Relaxed structures: Al0.6875Ga0.3125N/AlN on In0.14Al0.86N(10−10)

Each layer is strained to the substrate's lattice, and an alloy is one quasirandom cell.

Bulk Al0.6875Ga0.3125N, strained in its (10-10) plane (11 Al, 5 Ga and 16 N atoms), relaxed in r2SCAN+rVV10:
32
Lattice="10.148 0 0 0 6.326 0 0 -3.163 5.3819" pbc="T T T"
N 0.701 1.581 0.904
Al 3.793 1.583 0.899
N 5.703 1.584 0.905
Ga 8.875 1.581 0.898
N 0.685 4.746 0.945
Ga 3.81 4.742 0.908
N 5.771 4.742 0.907
Ga 8.863 4.744 0.903
Al 1.28 0.004 1.792
N 3.181 0.035 1.806
Al 6.306 0.007 1.794
N 8.197 0.005 1.785
N 3.17 3.128 1.809
Al 1.267 3.161 1.798
Al 6.319 3.156 1.796
N 8.219 3.157 1.822
N 0.678 -0.037 3.578
Al 3.805 -0.006 3.59
N 5.711 -0.002 3.598
Ga 8.864 -0.005 3.593
N 0.621 3.203 3.577
Al 3.807 3.169 3.588
N 5.708 3.165 3.595
Al 8.86 3.167 3.589
N 3.23 1.584 4.436
Al 1.278 -1.587 4.48
N 3.193 -1.584 4.474
Al 6.305 -1.584 4.482
N 8.208 -1.617 4.459
Ga 1.273 1.588 4.474
Al 6.317 1.584 4.474
N 8.224 1.616 4.453

Bulk AlN, strained in its (10-10) plane (AlN), relaxed in r2SCAN+rVV10:
{"group": "Cmc2_1", "cell": {"a": 3.163, "b": 5.31, "c": 5.074}, "sites": [["Al", "4a", 0, 0.3325, 0.2519], ["N", "4a", 0, 0.3303, 0.8731]]}

A superlattice of the two layers (54 Al, 10 Ga and 64 N atoms), relaxed in r2SCAN:
128
Lattice="10.148 0 0 0 6.326 0 0 0 21.3844" pbc="T T T"
N 0.703 1.582 0.92
Al 3.797 1.585 0.91
N 5.711 1.586 0.917
Ga 8.88 1.587 0.894
N 0.709 4.745 0.91
Ga 3.803 4.741 0.904
N 5.77 4.741 0.914
Ga 8.879 4.74 0.892
N 3.187 0.035 1.813
Al 6.311 0.005 1.799
N 8.204 0.002 1.774
N 3.175 3.129 1.818
Al 1.272 3.166 1.8
Al 6.324 3.159 1.805
N 8.225 3.162 1.825
Al 1.285 6.325 1.79
N 0.625 3.205 3.578
Al 3.812 3.169 3.594
N 5.713 3.165 3.601
Al 8.865 3.169 3.593
N 0.682 6.285 3.576
Al 3.811 6.319 3.595
N 5.719 6.324 3.603
Ga 8.868 6.32 3.59
N 3.236 1.583 4.441
Ga 1.277 1.587 4.473
Al 6.323 1.585 4.479
N 8.231 1.616 4.458
Al 1.283 4.739 4.482
N 3.198 4.742 4.479
Al 6.311 4.742 4.487
N 8.213 4.71 4.465
N 0.691 1.583 6.328
Ga 3.814 1.579 6.297
N 5.777 1.579 6.293
Ga 8.867 1.581 6.295
N 0.706 4.744 6.286
Al 3.798 4.746 6.283
N 5.708 4.747 6.29
Ga 8.88 4.744 6.288
Al 1.284 3.168 7.175
N 3.186 3.201 7.193
Al 6.312 3.171 7.178
N 8.203 3.169 7.184
Al 1.271 6.322 7.181
N 3.175 6.287 7.195
Al 6.324 6.318 7.179
N 8.223 6.32 7.218
N 0.623 0.034 8.956
Al 3.808 0 8.975
N 5.713 0.002 8.974
Al 8.86 0.002 8.989
N 0.682 3.129 8.958
Al 3.806 3.161 8.978
N 5.719 3.161 8.98
Ga 8.865 3.161 8.999
N 3.186 1.578 9.844
N 8.227 1.542 9.885
Al 1.269 1.574 9.857
Al 6.321 1.577 9.856
N 3.246 4.747 9.856
Al 6.319 4.749 9.858
Ga 1.276 4.75 9.863
N 8.233 4.783 9.885
N 0.642 1.58 11.649
Al 3.791 1.58 11.641
N 5.709 1.58 11.652
Al 8.865 1.576 11.656
N 0.622 4.745 11.7
Al 3.804 4.745 11.655
N 5.719 4.745 11.658
Al 8.854 4.749 11.663
Al 1.255 0.004 12.532
N 3.175 0 12.511
Al 6.329 0.003 12.524
N 8.248 0.003 12.527
Al 1.255 3.158 12.529
N 3.176 3.162 12.509
Al 6.328 3.16 12.52
N 8.249 3.159 12.515
N 0.64 0.003 14.321
Al 3.79 0 14.303
N 5.711 0.001 14.315
Al 8.865 0.001 14.31
N 0.639 3.16 14.319
Al 3.791 3.162 14.302
N 5.712 3.162 14.313
Al 8.864 3.162 14.305
Al 1.255 1.582 15.186
N 3.176 1.582 15.168
Al 6.327 1.582 15.18
N 8.249 1.582 15.169
Al 1.254 4.744 15.182
N 3.176 4.744 15.168
Al 6.327 4.744 15.179
N 8.25 4.743 15.168
N 0.639 1.582 16.974
Al 3.792 1.582 16.957
N 5.712 1.582 16.972
Al 8.864 1.582 16.955
N 0.64 4.745 16.974
Al 3.79 4.745 16.96
N 5.712 4.745 16.972
Al 8.865 4.744 16.956
Al 1.254 0.001 17.84
N 3.176 0.003 17.824
Al 6.327 0.001 17.839
N 8.249 0 17.815
Al 1.255 3.162 17.839
N 3.176 3.16 17.824
Al 6.327 3.163 17.838
N 8.249 3.163 17.814
N 0.639 0.004 19.633
Al 3.795 0.005 19.613
N 5.711 0 19.632
Al 8.867 0.003 19.601
N 0.64 3.16 19.632
Al 3.795 3.158 19.612
N 5.71 3.163 19.63
Al 8.868 3.161 19.597
N 8.235 1.585 20.438
N 3.168 4.744 20.443
N 8.244 4.742 20.432
Al 1.267 1.582 20.5
N 3.187 1.582 20.495
Al 6.319 1.583 20.503
Al 1.258 4.744 20.489
Al 6.331 4.744 20.494
